Relaxed structures from a DFT study of Se on N's site at the I2 stacking fault on (0001) in InN (P63mc)

They can include metastable forms and reference structures, such as a clean host or a free molecule. Learned potentials proposed many of the starting structures, and made any amorphous part.

A guest at one site (In96N95Se, charge +1), relaxed in r2SCAN:
192
Lattice="10.6427 -6.1446 0 0 12.2892 0 -1.7738 -1.0241 22.9259" pbc="T T T"
N 5.327 -3.076 2.143
N 8.864 -3.069 2.139
N 7.101 -0.003 2.144
N 5.328 3.076 2.137
N 8.864 3.069 2.143
N 7.09 6.141 2.143
N 0.001 6.151 2.143
N 3.548 6.15 2.144
N 1.775 9.21 2.139
N 0.002 0.001 2.166
N 3.547 0.001 2.162
N 1.775 3.071 2.162
In 8.857 -5.114 2.817
In 3.549 -2.062 2.817
In 7.094 -2.047 2.836
In 5.334 1.031 2.817
In 8.87 1.024 2.835
In -0.01 4.103 2.817
In 3.56 4.103 2.817
In 7.097 4.097 2.837
In 1.774 7.166 2.836
In 5.322 7.168 2.835
In 0 10.227 2.817
In 1.775 1.024 2.854
N 8.845 -5.109 4.983
N 3.55 -2.075 4.983
N 7.094 -2.047 5.006
N 5.346 1.036 4.983
N 8.87 1.024 5.005
N -0.022 4.112 4.983
N 3.571 4.111 4.983
N 7.097 4.097 5.006
N 1.774 7.166 5.006
N 5.322 7.169 5.005
N -0.002 10.213 4.983
N 1.775 1.024 5.055
In -0.05 -0.029 5.617
In 3.599 -0.029 5.618
In 1.775 3.131 5.618
In 5.327 -3.078 5.693
In 8.867 -3.071 5.692
In 7.103 -0.002 5.693
In 5.325 3.074 5.692
In 8.865 3.067 5.693
In 7.089 6.143 5.693
In -0.001 6.151 5.693
In 3.55 6.151 5.693
In 1.775 9.213 5.692
N -0.05 -0.03 7.793
N 3.599 -0.029 7.794
N 1.775 3.131 7.794
N 5.324 -3.072 7.864
N 8.872 -3.073 7.867
N 7.096 -0.001 7.864
N 5.32 3.071 7.867
N 8.868 3.072 7.864
N 0.002 6.146 7.864
N 3.548 6.146 7.864
N 7.095 6.143 7.864
N 1.775 9.219 7.867
In 1.774 1.024 8.104
In 8.87 1.024 8.546
In 5.322 7.168 8.546
In 8.863 -5.118 8.556
In 3.549 -2.056 8.557
In 7.094 -2.047 8.558
In 5.329 1.027 8.557
In -0.005 4.101 8.557
In 3.554 4.101 8.557
In 7.098 4.097 8.558
In 1.775 7.166 8.558
In 0 10.234 8.556
N 8.791 -5.119 10.739
N 3.586 -2.117 10.739
N 7.08 -2.039 10.735
Se 1.775 1.024 10.7
N 5.401 1.025 10.739
N 8.87 1.024 10.719
N 7.112 4.105 10.736
N -0.04 4.164 10.739
N 3.589 4.164 10.739
N 1.775 7.15 10.735
N 5.322 7.168 10.719
N -0.038 10.172 10.739
In 7.033 -4.073 11.454
In 5.314 -1.02 11.456
In 8.818 -0.982 11.455
In 7.158 2.072 11.455
In 1.774 5.111 11.456
In 8.878 5.125 11.455
In 5.374 5.163 11.455
In -0.01 8.126 11.454
In 3.559 8.126 11.455
In 1.774 -1.383 11.58
In -0.31 2.227 11.58
In 3.859 2.227 11.58
N 7.084 -4.086 13.627
N 5.316 -1.022 13.624
N 8.855 -1.02 13.627
N 7.107 2.058 13.627
N 1.774 5.114 13.624
N 5.337 5.125 13.627
N 8.875 5.123 13.623
N 0.004 8.177 13.627
N 3.545 8.177 13.627
N 1.774 -1.071 13.695
N -0.04 2.071 13.695
N 3.589 2.071 13.695
In 5.306 -3.071 14.338
In -0.003 -0.003 14.34
In 3.551 -0.003 14.34
In 7.086 0.012 14.338
In 1.774 3.076 14.34
In 8.885 3.074 14.338
In -0.006 6.13 14.338
In 3.554 6.129 14.338
In 7.105 6.157 14.338
In 8.821 -3.045 14.394
In 5.37 3.1 14.395
In 1.774 9.16 14.394
N 5.317 -3.072 16.5
N 8.857 -3.067 16.538
N 0.002 0 16.499
N 3.545 0 16.499
N 7.092 0.004 16.499
N 1.774 3.069 16.499
N 5.333 3.078 16.538
N 8.875 3.074 16.499
N -0.001 6.139 16.5
N 3.55 6.139 16.499
N 7.1 6.148 16.499
N 1.774 9.203 16.538
In 7.085 -4.098 17.213
In 1.774 -1.025 17.199
In 5.319 -1.023 17.198
In 8.864 -1.015 17.211
In 0 2.047 17.199
In 3.548 2.047 17.198
In 7.108 2.047 17.211
In 1.774 5.117 17.198
In 5.327 5.131 17.211
In 8.872 5.121 17.201
In -0.006 8.184 17.213
In 3.554 8.183 17.211
N 7.094 -4.098 19.372
N 1.773 -1.024 19.361
N 5.32 -1.023 19.36
N 8.868 -1.023 19.369
N 0 2.046 19.361
N 3.547 2.047 19.361
N 7.101 2.048 19.369
N 1.775 5.118 19.36
N 5.324 5.125 19.369
N 8.871 5.121 19.363
N -0.002 8.191 19.372
N 3.549 8.19 19.369
In 5.322 3.072 20.048
In 5.32 -3.07 20.056
In 8.871 -3.073 20.055
In 0.001 0 20.058
In 3.546 -0.001 20.055
In 7.093 -0.001 20.057
In 1.773 3.071 20.055
In 8.87 3.075 20.063
In 0.002 6.142 20.056
In 3.547 6.142 20.057
In 7.099 6.143 20.063
In 1.775 9.218 20.055
N 5.321 -3.071 22.217
N 8.872 -3.073 22.221
N 0.001 0 22.224
N 3.546 -0.002 22.221
N 7.095 -0.001 22.218
N 1.772 3.072 22.221
N 5.322 3.072 22.211
N 8.869 3.075 22.227
N 0.001 6.143 22.217
N 3.547 6.143 22.218
N 7.098 6.142 22.227
N 1.775 9.219 22.221
In 7.094 -4.094 22.9
In -1.77 -1.023 22.919
In 1.773 -1.024 22.915
In 5.323 -1.025 22.906
In 8.869 -1.022 22.904
In 0.001 2.046 22.915
In 3.55 2.049 22.898
In 7.092 2.047 22.904
In 1.774 5.122 22.906
In 5.32 5.117 22.904
In 0.002 8.19 22.9
In 3.55 8.191 22.904

A guest at one site (In96N95Se, charge +1), relaxed in r2SCAN:
192
Lattice="10.6427 -6.1446 0 0 12.2892 0 -1.7738 -1.0241 22.9259" pbc="T T T"
In 5.321 -3.072 -0.002
In 0 0 0.003
In 0.001 6.144 -0.002
N 8.867 3.073 2.149
N 7.095 6.143 2.149
N 5.321 -3.071 2.158
N 8.87 -3.072 2.156
N -0.001 -0.001 2.164
N 3.549 0 2.157
N 7.096 0 2.156
N 1.775 3.074 2.157
N 5.322 3.073 2.156
N 0.001 6.144 2.158
N 3.548 6.145 2.156
N 1.774 9.218 2.156
In 8.864 -5.12 2.842
In 7.096 -2.05 2.842
In 3.548 -2.049 2.844
In 1.775 1.024 2.842
In 5.323 1.024 2.843
In 8.871 1.027 2.839
In -0.001 4.097 2.844
In 3.548 4.098 2.843
In 7.097 4.098 2.842
In 1.773 7.171 2.842
In 5.325 7.169 2.839
In -0.002 10.236 2.842
N 8.86 -5.118 5.006
N 3.548 -2.053 5.009
N 7.098 -2.056 5.006
N 1.77 1.022 5.012
N 5.326 1.022 5.012
N 8.877 1.027 5.004
N -0.004 4.099 5.01
N 3.548 4.102 5.012
N 7.1 4.099 5.008
N 1.769 7.175 5.006
N 5.328 7.175 5.004
N -0.003 10.232 5.006
In 5.324 -3.07 5.699
In 8.871 -3.075 5.7
In -0.014 -0.008 5.671
In 3.548 -0.005 5.683
In 7.11 -0.008 5.673
In 1.77 3.075 5.683
In 5.327 3.075 5.683
In 8.868 3.07 5.7
In 0.003 6.145 5.699
In 7.092 6.145 5.7
In 3.548 6.161 5.673
In 1.772 9.219 5.7
N -0.032 -0.019 7.835
N 7.129 -0.019 7.836
N 3.548 6.183 7.836
N 5.324 -3.063 7.869
N 8.876 -3.079 7.87
N 3.548 0 7.855
N 1.774 3.073 7.855
N 5.322 3.073 7.855
N 8.862 3.066 7.87
N 0.009 6.142 7.869
N 7.086 6.142 7.87
N 1.772 9.226 7.87
In 1.735 1.002 8.476
In 5.36 1.002 8.476
In 3.548 4.141 8.476
In 8.861 -5.126 8.556
In 7.105 -2.052 8.556
In 3.548 -2.045 8.56
In 8.878 1.019 8.557
In 0.003 4.095 8.56
In 7.093 4.095 8.56
In 1.775 7.179 8.556
In 5.321 7.179 8.557
In -0.009 10.237 8.556
N 8.869 -5.126 10.733
N 3.548 -2.046 10.742
N 7.1 -2.046 10.733
N 1.728 0.998 10.66
N 5.367 0.998 10.66
N 8.87 1.019 10.734
N 0.002 4.095 10.742
N 3.548 4.149 10.66
N 7.093 4.095 10.742
N 1.778 7.172 10.733
N 5.317 7.172 10.734
N -0.005 10.243 10.733
In 3.548 2.048 11.013
In 7.095 -4.096 11.417
In 1.771 -1.031 11.429
In 5.324 -1.031 11.429
In 8.869 -1.024 11.442
In -0.007 2.049 11.429
In 7.102 2.049 11.43
In 1.77 5.126 11.429
In 5.326 5.126 11.43
In 8.869 5.121 11.442
In 0 8.193 11.417
In 3.548 8.193 11.442
N 7.095 -4.097 13.589
N 1.732 -1.092 13.611
N 5.363 -1.092 13.612
N 8.854 -1.016 13.621
N -0.079 2.046 13.611
Se 3.548 2.048 13.589
N 7.174 2.046 13.612
N 8.884 5.129 13.621
N 1.736 5.19 13.612
N 5.359 5.19 13.612
N 0 8.193 13.589
N 3.548 8.175 13.621
In 5.337 -3.136 14.328
In 8.806 -3.055 14.328
In 0.01 0.005 14.339
In 7.086 0.005 14.339
In 8.932 3.09 14.328
In 3.547 6.134 14.339
In -0.047 6.19 14.328
In 7.143 6.19 14.328
In 1.758 9.153 14.328
In 3.547 -0.369 14.449
In 1.455 3.256 14.449
In 5.64 3.256 14.449
N 5.323 -3.078 16.494
N 8.864 -3.072 16.494
N 0.002 0.001 16.502
N 7.093 0.001 16.503
N 8.875 3.073 16.494
N -0.004 6.149 16.494
N 3.547 6.142 16.503
N 7.099 6.149 16.494
N 1.772 9.212 16.494
N 3.547 -0.044 16.557
N 1.736 3.094 16.557
N 5.359 3.094 16.557
In 7.095 -4.097 17.211
In 1.747 -1.043 17.238
In 5.347 -1.043 17.237
In 8.871 -1.026 17.201
In -0.029 2.035 17.238
In 3.547 2.048 17.153
In 7.125 2.035 17.237
In 8.867 5.119 17.201
In 1.771 5.152 17.237
In 5.325 5.153 17.237
In 0 8.193 17.211
In 3.548 8.195 17.201
N 3.547 2.048 19.324
N 7.095 -4.096 19.369
N 1.767 -1.028 19.387
N 5.328 -1.028 19.387
N 8.871 -1.025 19.362
N -0.007 2.044 19.387
N 7.103 2.044 19.387
N 1.774 5.128 19.387
N 5.322 5.129 19.387
N 8.868 5.12 19.362
N 0 8.193 19.369
N 3.548 8.194 19.362
In 5.32 -3.078 20.072
In 8.865 -3.068 20.072
In -0.007 -0.004 20.08
In 3.548 0.006 20.053
In 7.102 -0.004 20.077
In 1.779 3.069 20.053
In 5.315 3.069 20.051
In 8.874 3.077 20.072
In -0.006 6.146 20.072
In 7.102 6.146 20.072
In 3.547 6.152 20.077
In 1.775 9.211 20.072
N 5.321 -3.074 22.231
N 8.868 -3.071 22.231
N -0.002 -0.001 22.237
N 3.548 0.003 22.217
N 7.097 -0.002 22.234
N 1.776 3.071 22.217
N 5.318 3.07 22.214
N 8.87 3.075 22.231
N -0.002 6.145 22.231
N 3.547 6.146 22.234
N 7.098 6.144 22.231
N 1.775 9.216 22.231
In 7.096 -4.097 22.921
In 1.777 -1.023 22.917
In 5.319 -1.023 22.917
In 3.548 2.048 22.918
In 0.002 2.05 22.917
In 7.092 2.05 22.912
In 1.773 5.118 22.917
In 5.322 5.117 22.912
In 0 8.193 22.921

A guest at one site (In96N95Se, charge +1), relaxed in r2SCAN:
192
Lattice="10.6427 -6.1446 0 0 12.2892 0 -1.7738 -1.0241 22.9259" pbc="T T T"
N 5.32 -3.071 2.146
N 8.866 -3.044 2.121
N 3.574 -0.011 2.12
N 7.095 0 2.143
N 1.777 3.1 2.12
N 5.324 3.073 2.146
N 8.847 3.056 2.121
N 0.001 6.143 2.146
N 3.548 6.145 2.143
N 7.07 6.133 2.121
N 1.797 9.2 2.121
N 0 0 2.184
In 8.821 -5.093 2.75
In 1.822 1.052 2.749
In 0 10.185 2.75
In 3.547 -2.048 2.834
In 7.089 -2.043 2.831
In 5.329 1.027 2.831
In 8.868 1.016 2.83
In 0 4.096 2.834
In 3.554 4.101 2.831
In 7.096 4.097 2.834
In 1.775 7.161 2.831
In 5.314 7.172 2.83
N 8.822 -5.093 4.923
N 1.822 1.052 4.922
N 0 10.186 4.923
N 3.535 -2.041 5.012
N 7.089 -2.048 5.002
N 5.325 1.03 5.002
N 8.873 1.018 5.001
N 0 4.081 5.012
N 3.555 4.096 5.002
N 7.109 4.104 5.012
N 1.771 7.163 5.002
N 5.319 7.175 5.001
In 0.001 0 5.247
In 5.314 -3.068 5.692
In 8.86 -3.073 5.691
In 3.552 0.009 5.691
In 7.096 0 5.681
In 1.784 3.071 5.691
In 5.33 3.077 5.692
In 8.875 3.064 5.691
In 0 6.136 5.692
In 3.548 6.145 5.681
In 7.092 6.154 5.691
In 1.768 9.209 5.691
Se 0.001 0 7.841
N 7.096 0 7.848
N 3.548 6.145 7.848
N 5.301 -3.06 7.864
N 8.824 -3.01 7.868
N 3.625 0.009 7.868
N 8.839 3.002 7.868
N 1.82 3.135 7.868
N 5.343 3.085 7.864
N 0.001 6.121 7.864
N 7.019 6.153 7.868
N 1.805 9.146 7.868
In 3.533 -2.04 8.571
In 7.041 -2.007 8.577
In 8.861 0.956 8.577
In 5.385 1.051 8.577
In 0.001 4.079 8.571
In 3.603 4.138 8.577
In 7.111 4.105 8.571
In 1.783 7.101 8.577
In 5.259 7.195 8.577
In 8.559 -4.941 8.717
In 2.085 1.204 8.717
In 0.001 9.883 8.717
N 3.539 -2.043 10.741
N 7.08 -2.044 10.75
N 5.334 1.036 10.75
N 0.001 4.086 10.741
N 3.564 4.101 10.75
N 7.105 4.102 10.741
N 1.77 7.153 10.75
N 8.829 -5.097 10.828
N 1.816 1.048 10.828
N 8.874 1.008 10.75
N 5.31 7.181 10.75
N 0 10.194 10.828
In 7.045 -4.067 11.525
In 1.779 -1.027 11.474
In 5.31 -1.012 11.46
In 8.865 -1.041 11.46
In 0 2.054 11.474
In 3.6 2.078 11.525
In 7.112 2.053 11.46
In 1.779 5.104 11.46
In 5.335 5.133 11.46
In 8.865 5.118 11.474
In 0 8.134 11.525
In 3.531 8.198 11.46
N 1.773 -1.024 13.638
N 5.317 -1.02 13.627
N 8.868 -1.031 13.628
N 0 2.047 13.638
N 7.102 2.051 13.627
N 1.775 5.114 13.627
N 5.327 5.125 13.627
N 8.869 5.121 13.638
N 3.541 8.195 13.628
N 7.081 -4.088 13.672
N 3.563 2.057 13.673
N 0 8.176 13.672
In 5.304 -3.062 14.349
In 8.87 -3.074 14.346
In 0 0 14.343
In 3.547 0 14.344
In 7.095 0.001 14.329
In 1.773 3.072 14.344
In 8.87 3.074 14.346
In 0 6.124 14.349
In 3.548 6.144 14.329
In 7.097 6.144 14.346
In 1.773 9.218 14.346
In 5.341 3.083 14.352
N 5.317 -3.069 16.507
N 8.869 -3.074 16.505
N -0.001 -0.001 16.503
N 3.546 -0.001 16.502
N 7.095 0.002 16.492
N 1.772 3.072 16.502
N 5.328 3.076 16.51
N 8.869 3.074 16.506
N 0.001 6.14 16.507
N 3.549 6.144 16.492
N 7.097 6.144 16.506
N 1.773 9.218 16.505
In 7.093 -4.096 17.193
In 1.773 -1.023 17.198
In 5.322 -1.021 17.193
In 8.866 -1.025 17.191
In 0.001 2.047 17.198
In 3.55 2.049 17.186
In 7.099 2.046 17.198
In 1.777 5.119 17.193
In 5.322 5.125 17.198
In 8.87 5.121 17.201
In -0.001 8.19 17.193
In 3.546 8.19 17.191
N 3.548 2.048 19.348
N 7.093 -4.098 19.358
N 1.773 -1.022 19.362
N 5.322 -1.023 19.354
N 8.868 -1.023 19.352
N 0.002 2.046 19.362
N 7.099 2.047 19.362
N 1.775 5.12 19.354
N 5.322 5.124 19.362
N 8.869 5.121 19.366
N -0.002 8.192 19.358
N 3.548 8.191 19.352
In 5.318 -3.071 20.041
In 8.868 -3.07 20.037
In 3.551 0.003 20.041
In 7.096 -0.004 20.045
In 1.778 3.073 20.041
In 5.319 3.071 20.036
In 0 6.141 20.041
In 3.545 6.147 20.045
In 1.776 9.215 20.037
In 0 0 20.054
In 8.87 3.073 20.053
In 7.096 6.145 20.053
N 5.315 -3.069 22.206
N 8.869 -3.066 22.201
N 0 0 22.227
N 3.554 0.004 22.207
N 7.096 -0.007 22.209
N 1.781 3.075 22.207
N 5.316 3.069 22.2
N 8.869 3.072 22.226
N 0 6.137 22.206
N 3.542 6.149 22.209
N 7.095 6.145 22.226
N 1.78 9.213 22.201
In 7.094 -4.082 22.88
In -1.774 -1.024 22.912
In 1.787 -1.03 22.88
In 5.321 -1.024 22.9
In 8.87 -1.024 22.902
In 3.548 2.048 22.902
In 7.084 2.041 22.88
In 0.001 2.063 22.88
In 1.774 5.12 22.9
In 5.309 5.114 22.88
In 0.012 8.184 22.88
In 3.548 8.193 22.902

A guest at one site (In96N95Se, charge +1), relaxed in r2SCAN:
192
Lattice="10.6427 -6.1446 0 0 12.2892 0 -1.7738 -1.0241 22.9259" pbc="T T T"
In 5.329 -3.075 0.009
In 8.862 -3.068 0.016
In 7.101 -0.005 0.007
In 5.329 3.076 0.016
In 8.862 3.07 0.01
In 7.09 6.139 0.01
In 0.002 6.152 0.009
In 3.547 6.151 0.007
In 1.775 9.208 0.016
N 5.326 -3.073 2.168
N 8.868 -3.071 2.172
N 0.003 0.001 2.153
N 3.547 0 2.152
N 7.098 -0.002 2.165
N 1.774 3.07 2.152
N 5.323 3.073 2.172
N 8.866 3.072 2.168
N 0.002 6.148 2.168
N 3.548 6.147 2.165
N 7.094 6.142 2.168
N 1.775 9.215 2.172
In 8.871 -5.123 2.851
In 3.55 -2.046 2.852
In 7.096 -2.047 2.863
In 1.775 1.024 2.85
In 5.321 1.021 2.851
In 8.868 1.023 2.859
In 0.004 4.097 2.852
In 3.545 4.097 2.851
In 7.095 4.096 2.864
In 1.776 7.168 2.863
In 5.321 7.168 2.859
In 0 10.243 2.851
N 8.869 -5.121 5.014
N 3.552 -2.049 5.016
N 7.097 -2.045 5.022
N 1.776 1.025 5.014
N 5.323 1.021 5.013
N 8.867 1.023 5.02
N 0.002 4.1 5.016
N 3.546 4.099 5.013
N 7.093 4.094 5.025
N 1.778 7.168 5.022
N 5.32 7.166 5.02
N 0 10.241 5.014
In 5.326 -3.075 5.704
In 8.871 -3.071 5.7
In 0.001 0 5.699
In 3.55 0 5.701
In 7.095 0.001 5.714
In 1.775 3.074 5.701
In 5.315 3.068 5.701
In 8.87 3.071 5.703
In 0.001 6.15 5.704
In 3.549 6.143 5.714
In 7.095 6.145 5.703
In 1.776 9.217 5.7
N 5.337 -3.081 7.867
N 8.873 -3.069 7.866
N 0.001 0 7.864
N 3.551 -0.004 7.866
N 7.096 0.001 7.881
N 1.773 3.076 7.866
N 5.307 3.063 7.865
N 8.866 3.072 7.868
N 3.549 6.144 7.881
N 7.094 6.141 7.868
N 0.001 6.161 7.867
N 1.779 9.217 7.866
In 8.867 -5.119 8.542
In 3.563 -2.057 8.537
In 1.778 1.026 8.542
In 0.001 4.113 8.537
In 7.081 4.087 8.535
In 0.001 10.238 8.542
In 7.102 -2.05 8.567
In 5.318 1.02 8.568
In 8.869 1.029 8.568
In 3.543 4.094 8.568
In 1.776 7.174 8.567
In 5.326 7.165 8.568
N 8.87 -5.121 10.72
N 3.582 -2.067 10.706
N 7.107 -2.053 10.743
N 1.775 1.024 10.719
N 5.313 1.017 10.744
N 8.868 1.035 10.744
N 0.001 4.135 10.706
N 3.538 4.092 10.744
N 7.062 4.077 10.705
N 1.776 7.18 10.743
N 5.331 7.162 10.744
N 0.001 10.241 10.72
In 1.812 -1.046 11.349
In 0.001 2.092 11.349
In 8.832 5.098 11.349
In 7.103 -4.1 11.44
In 5.331 -1.032 11.434
In 8.872 -1.013 11.434
In 3.542 2.044 11.441
In 7.085 2.044 11.434
In 1.773 5.132 11.434
In 5.313 5.113 11.434
In 0.001 8.2 11.44
In 3.559 8.189 11.434
N 1.818 -1.049 13.529
N 0.001 2.098 13.529
N 8.826 5.095 13.529
N 7.108 -4.104 13.624
N 5.325 -1.034 13.611
N 8.876 -1.018 13.612
N 3.536 2.041 13.624
N 7.086 2.05 13.612
N 1.767 5.127 13.611
N 5.319 5.11 13.612
N 0.001 8.207 13.624
N 3.558 8.195 13.612
In 0 -0.001 13.891
In 5.332 -3.078 14.315
In 8.874 -3.065 14.304
In 3.553 -0.009 14.304
In 7.096 0 14.291
In 1.769 3.08 14.304
In 5.312 3.066 14.316
In 8.86 3.072 14.304
In 3.548 6.144 14.291
In 7.091 6.136 14.304
In 0 6.155 14.315
In 1.784 9.217 14.304
N 5.342 -3.084 16.489
N 8.835 -3.003 16.48
Se 0 -0.001 16.465
N 3.626 -0.006 16.48
N 7.096 0 16.457
N 8.826 3.007 16.48
N 1.809 3.142 16.48
N 5.302 3.06 16.489
N 3.548 6.144 16.457
N 7.018 6.139 16.48
N 0 6.167 16.489
N 1.817 9.152 16.48
In 7.111 -4.106 17.195
In 5.386 -1.045 17.189
In 8.855 -0.959 17.189
In 3.532 2.039 17.194
In 7.045 2.003 17.189
In 5.258 5.099 17.189
In 1.788 5.186 17.189
In 3.598 8.147 17.189
In 0 8.211 17.195
In 2.092 -1.208 17.324
In 0 2.415 17.324
In 8.551 4.936 17.324
N 7.099 -4.099 19.36
N 1.811 -1.046 19.428
N 5.328 -1.026 19.356
N 8.868 -1.019 19.356
N 3.545 2.046 19.36
N 7.092 2.044 19.356
N 0 2.091 19.428
N 1.776 5.126 19.356
N 5.316 5.119 19.356
N 8.832 5.099 19.429
N 0 8.197 19.36
N 3.552 8.188 19.356
In 0 0 20.024
In 5.321 -3.072 20.061
In 8.841 -3.053 20.101
In 3.579 0.014 20.101
In 7.096 0 20.072
In 8.866 3.037 20.102
In 1.803 3.092 20.101
In 5.323 3.072 20.061
In 0 6.143 20.061
In 3.548 6.144 20.072
In 7.064 6.159 20.102
In 1.778 9.182 20.101
N 5.321 -3.073 22.223
N 0.001 0 22.192
N 3.556 0.004 22.25
N 7.096 0 22.23
N 1.782 3.076 22.25
N 5.322 3.072 22.223
N 0 6.144 22.223
N 3.548 6.144 22.23
N 8.862 -3.068 22.25
N 8.869 3.063 22.251
N 7.088 6.149 22.251
N 1.775 9.207 22.25
In -1.769 -1.022 22.915
In 1.77 -1.022 22.915
In 0 2.043 22.915

A guest at one site (In96N95Se, charge +1), relaxed in r2SCAN:
192
Lattice="10.6427 -6.1446 0 0 12.2892 0 -1.7738 -1.0241 22.9259" pbc="T T T"
N 5.302 -3.06 2.147
N 8.827 -3.007 2.141
Se 0 0.001 2.096
N 3.625 0.006 2.142
N 7.095 0.001 2.12
N 8.834 3.005 2.141
N 1.816 3.138 2.142
N 5.341 3.085 2.147
N 0 6.124 2.147
N 3.548 6.146 2.12
N 7.018 6.151 2.141
N 1.808 9.149 2.141
In 7.046 -2.003 2.85
In 5.384 1.046 2.85
In 8.855 0.961 2.85
In 3.597 4.142 2.85
In 1.787 7.105 2.85
In 5.259 7.191 2.85
In 3.533 -2.038 2.855
In 0 4.081 2.855
In 7.11 4.106 2.855
In 8.559 -4.94 2.98
In 2.084 1.205 2.98
In 0 9.884 2.98
N 3.544 -2.045 5.021
N 7.091 -2.043 5.017
N 5.327 1.028 5.017
N 8.868 1.02 5.017
N 0 4.094 5.021
N 3.552 4.102 5.017
N 7.099 4.1 5.021
N 1.775 7.165 5.017
N 5.316 7.172 5.017
N 8.833 -5.099 5.086
N 1.809 1.046 5.086
N 0 10.201 5.086
In 5.322 -3.071 5.723
In 0 0.001 5.685
In 7.095 0.001 5.732
In 5.321 3.074 5.724
In 0 6.147 5.723
In 3.548 6.146 5.732
In 8.866 -3.038 5.76
In 3.579 -0.012 5.76
In 1.777 3.108 5.76
In 8.841 3.055 5.761
In 7.065 6.132 5.761
In 1.801 9.199 5.76
N 5.322 -3.071 7.885
N 8.869 -3.063 7.91
N 0 0.001 7.854
N 3.556 -0.002 7.909
N 7.096 0.001 7.89
N 1.775 3.083 7.909
N 5.321 3.074 7.886
N 8.861 3.07 7.91
N 0 6.147 7.885
N 3.547 6.147 7.89
N 7.088 6.141 7.91
N 1.781 9.215 7.91
In 8.873 -5.122 8.581
In 3.554 -2.05 8.604
In 7.09 -2.045 8.597
In 1.77 1.023 8.577
In 5.327 1.029 8.597
In 8.87 1.02 8.598
In 0 4.105 8.605
In 3.554 4.101 8.597
In 7.089 4.094 8.608
In 1.772 7.165 8.597
In 5.317 7.174 8.598
In 0 10.248 8.581
N 1.771 1.024 10.746
N 8.871 -5.121 10.75
N 3.548 -2.047 10.766
N 7.093 -2.048 10.761
N 5.325 1.027 10.761
N 8.869 1.024 10.761
N 0 4.098 10.766
N 3.551 4.1 10.761
N 7.094 4.097 10.771
N 1.771 7.169 10.761
N 5.32 7.171 10.761
N -0.001 10.245 10.75
In 7.097 -4.098 11.458
In 1.771 -1.02 11.457
In 5.322 -1.021 11.461
In 8.867 -1.024 11.46
In 0.001 2.046 11.457
In 3.545 2.048 11.451
In 7.097 2.048 11.467
In 1.775 5.121 11.461
In 5.321 5.125 11.467
In 8.87 5.123 11.462
In -0.002 8.198 11.458
In 3.546 8.193 11.46
N 7.094 -4.098 13.629
N 1.772 -1.02 13.628
N 5.321 -1.023 13.627
N 8.868 -1.022 13.625
N 0.001 2.046 13.628
N 3.545 2.048 13.618
N 7.097 2.048 13.636
N 1.773 5.122 13.627
N 5.321 5.124 13.636
N 8.869 5.122 13.633
N -0.003 8.195 13.629
N 3.547 8.193 13.625
In 5.319 -3.071 14.318
In 8.869 -3.07 14.314
In -0.002 0.001 14.329
In 3.549 0.003 14.318
In 7.095 -0.003 14.322
In 1.776 3.074 14.318
In 5.317 3.071 14.314
In 8.869 3.075 14.33
In -0.001 6.144 14.318
In 3.544 6.148 14.322
In 7.096 6.145 14.33
In 1.775 9.218 14.314
N 5.314 -3.068 16.483
N 8.868 -3.065 16.477
N -0.001 0.001 16.502
N 3.553 0.005 16.482
N 7.094 -0.007 16.486
N 1.779 3.076 16.482
N 5.314 3.069 16.477
N 8.868 3.073 16.503
N -0.001 6.139 16.483
N 3.54 6.15 16.486
N 7.095 6.146 16.503
N 1.779 9.215 16.477
In 7.094 -4.081 17.156
In 1.786 -1.029 17.156
In 5.32 -1.023 17.177
In 8.869 -1.022 17.177
In 3.545 2.048 17.178
In 7.082 2.041 17.156
In 0 2.064 17.156
In 1.772 5.121 17.177
In 5.308 5.115 17.156
In 8.869 5.122 17.189
In 0.012 8.186 17.156
In 3.548 8.194 17.177
N 7.091 -4.066 19.322
N 1.8 -1.035 19.321
N 5.32 -1.023 19.345
N 8.869 -1.024 19.347
N 3.548 2.05 19.347
N 7.071 2.032 19.321
N 0.003 2.079 19.321
N 1.773 5.121 19.345
N 5.294 5.11 19.321
N 0.023 8.176 19.322
N 3.546 8.195 19.347
N 8.869 5.122 19.387
In 0.05 0.03 19.948
In 8.868 3.015 19.948
In 7.044 6.175 19.948
In 5.314 -3.066 20.033
In 8.868 -3.071 20.035
In 3.555 0.005 20.033
In 7.094 -0.008 20.033
In 1.78 3.078 20.033
In 5.32 3.073 20.035
In 0 6.137 20.033
In 3.539 6.149 20.033
In 1.774 9.218 20.035
N 0.049 0.03 22.121
N 8.868 3.016 22.121
N 7.045 6.174 22.121
N 5.314 -3.072 22.204
N 8.869 -3.084 22.212
N 3.55 0.008 22.204
N 7.099 -0.005 22.204
N 1.781 3.072 22.204
N 5.332 3.08 22.212
N -0.005 6.14 22.204
N 3.544 6.153 22.204
N 1.762 9.224 22.212
In 8.869 5.122 22.431
In 7.086 -4.095 22.891
In 1.777 -1.015 22.891
In 5.321 -1.023 22.88
In 8.868 -1.031 22.899
In 0.008 2.049 22.891
In 7.099 2.042 22.891
In 3.555 2.054 22.899
In 1.773 5.122 22.88
In 5.317 5.129 22.891
In -0.005 8.187 22.891
In 3.54 8.198 22.899
